Relaxed structures: Ti3VTe6

One point defect at a time was put into Ti3VTe6: Ti vacancy (6-fold site); V-on-Ti antisite (6-fold site); Te-on-Ti antisite (7-fold site). The perfect cell has 30 atoms. Its lattice was held, and the atoms relaxed.

Ti3VTe6 (R-3), spin-polarized, relaxed in r2SCAN:
{"group": "R-3", "cell": {"a": 6.76, "c": 19.554}, "sites": [["Te", "18f", 0.0001, 0.3363, 0.5817], ["Ti", "3a", 0, 0, 0], ["Ti", "6c", 0, 0, 0.3335], ["V", "3b", 0, 0, 0.5]]}

A neutral Ti vacancy (6-fold site) in Ti3VTe6 (R-3), 30-atom cell, spin-polarized, relaxed in r2SCAN:
{"group": "P-3", "cell": {"a": 6.76, "c": 19.554}, "sites": [["Te", "6g", 0.0004, 0.3357, 0.5833], ["Te", "6g", 0.0029, 0.3334, 0.2461], ["Te", "6g", 0.0035, 0.3326, 0.9183], ["Ti", "2c", 0, 0, 0.3318], ["Ti", "2d", "1/3", "2/3", 0.0018], ["Ti", "2d", "1/3", "2/3", 0.3315], ["Ti", "2d", "1/3", "2/3", 0.6696], ["V", "1b", 0, 0, 0.5], ["V", "2d", "1/3", "2/3", 0.8383]]}

A neutral Ti vacancy (6-fold site) in Ti3VTe6 (R-3), 30-atom cell, spin-polarized, relaxed in PBEsol:
{"group": "P-3", "cell": {"a": 6.574, "c": 18.742}, "sites": [["Te", "6g", 0.003, 0.3444, 0.5794], ["Te", "6g", 0.0056, 0.6801, 0.0852], ["Te", "6g", 0.0102, 0.3319, 0.2409], ["Ti", "2c", 0, 0, 0.3344], ["Ti", "2d", "1/3", "2/3", 0.3314], ["Ti", "2d", "1/3", "2/3", 0.6739], ["Ti", "2d", "1/3", "2/3", 0.9956], ["V", "1b", 0, 0, 0.5], ["V", "2d", "1/3", "2/3", 0.8377]]}

A neutral V-on-Ti antisite (6-fold site) in Ti3VTe6 (R-3), 30-atom cell, spin-polarized, relaxed in r2SCAN:
{"group": "P-3", "cell": {"a": 6.76, "c": 19.554}, "sites": [["Te", "6g", 0.0001, 0.3362, 0.5819], ["Te", "6g", 0.0026, 0.3334, 0.2482], ["Te", "6g", 0.0043, 0.6691, 0.084], ["Ti", "2c", 0, 0, 0.3336], ["Ti", "2d", "1/3", "2/3", 0.3333], ["Ti", "2d", "1/3", "2/3", 0.6673], ["Ti", "2d", "1/3", "2/3", 0.9977], ["V", "1a", 0, 0, 0], ["V", "1b", 0, 0, 0.5], ["V", "2d", "1/3", "2/3", 0.8351]]}

A neutral V-on-Ti antisite (6-fold site) in Ti3VTe6 (R-3), 30-atom cell, spin-polarized, relaxed in PBEsol:
{"group": "P-3", "cell": {"a": 6.574, "c": 18.742}, "sites": [["Te", "6g", 0.0027, 0.3451, 0.5779], ["Te", "6g", 0.0098, 0.3311, 0.2432], ["Te", "6g", 0.0125, 0.6783, 0.0883], ["Ti", "2c", 0, 0, 0.3362], ["Ti", "2d", "1/3", "2/3", 0.3327], ["Ti", "2d", "1/3", "2/3", 0.6713], ["Ti", "2d", "1/3", "2/3", 0.9961], ["V", "1a", 0, 0, 0], ["V", "1b", 0, 0, 0.5], ["V", "2d", "1/3", "2/3", 0.8344]]}

A neutral Te-on-Ti antisite (7-fold site) in Ti3VTe6 (R-3), 30-atom cell, spin-polarized, relaxed in r2SCAN:
30
Lattice="3.3798 5.854 0 3.3798 -5.854 0 0 0 -19.554" pbc="T T T"
Ti 3.461 -1.989 -19.494
Ti 0.143 0.038 -19.479
Ti 3.439 1.86 -19.507
Te 1.18 -1.995 -17.87
Te 4.607 -0.032 -17.838
Te 1.23 1.911 -17.804
V 3.41 -1.984 -16.258
Te 2.215 -0.031 -14.693
Te 5.594 1.88 -14.698
Te 2.256 3.873 -14.657
Ti 3.32 -2.018 -13.032
Ti 3.336 1.909 -13.036
Ti 3.372 5.837 -13.023
Te 4.481 -3.913 -11.352
Te 4.421 -0.059 -11.404
Te 4.468 3.817 -11.362
V 6.672 -0.023 -9.796
Te 5.245 2.04 -8.48
Te 2.37 -0.189 -8.429
Te 5.507 -1.975 -8.284
Ti 3.335 -2.248 -6.678
Ti 2.938 1.932 -6.608
Te 3.709 -5.022 -6.366
Te 4.197 0.05 -5.114
Te 4.496 3.73 -5.056
Te 4.529 -3.351 -4.334
V 3.541 1.914 -3.233
Te 2.363 -3.95 -1.599
Te 2.342 -0.069 -1.646
Te 2.4 3.909 -1.528

A neutral Te-on-Ti antisite (7-fold site) in Ti3VTe6 (R-3), 30-atom cell, spin-polarized, relaxed in PBEsol:
30
Lattice="3.2871 5.6934 0 3.2871 -5.6934 0 0 0 -18.7422" pbc="T T T"
Ti 0.11 0.014 -18.658
Ti 3.312 1.83 -18.725
Ti 3.347 -1.921 -18.579
Te 4.474 0.044 -16.996
Te 1.2 1.82 -16.97
Te 4.346 3.747 -17.013
V 3.306 -1.918 -15.595
Te 2.132 0.027 -14.184
Te 5.43 1.8 -14.189
Te 2.267 3.803 -14.167
Ti 3.264 -1.948 -12.592
Ti 3.285 -5.679 -12.456
Ti 3.247 1.87 -12.519
Te 4.271 -0.056 -10.881
Te 4.389 3.709 -10.865
Te 4.387 -3.734 -10.812
V 6.52 -0.004 -9.417
Te 2.371 -0.194 -8.164
Te 5.092 2.005 -8.202
Te 5.394 -1.936 -8.001
Ti 3.272 -2.202 -6.375
Ti 2.874 1.851 -6.29
Te 3.578 -4.974 -6.212
Te 4.166 -0.011 -4.79
Te 4.376 3.659 -4.748
Te 4.354 -3.364 -4.091
V 3.413 1.843 -3.055
Te 2.312 -3.807 -1.57
Te 2.245 -0.118 -1.625
Te 2.261 3.842 -1.525
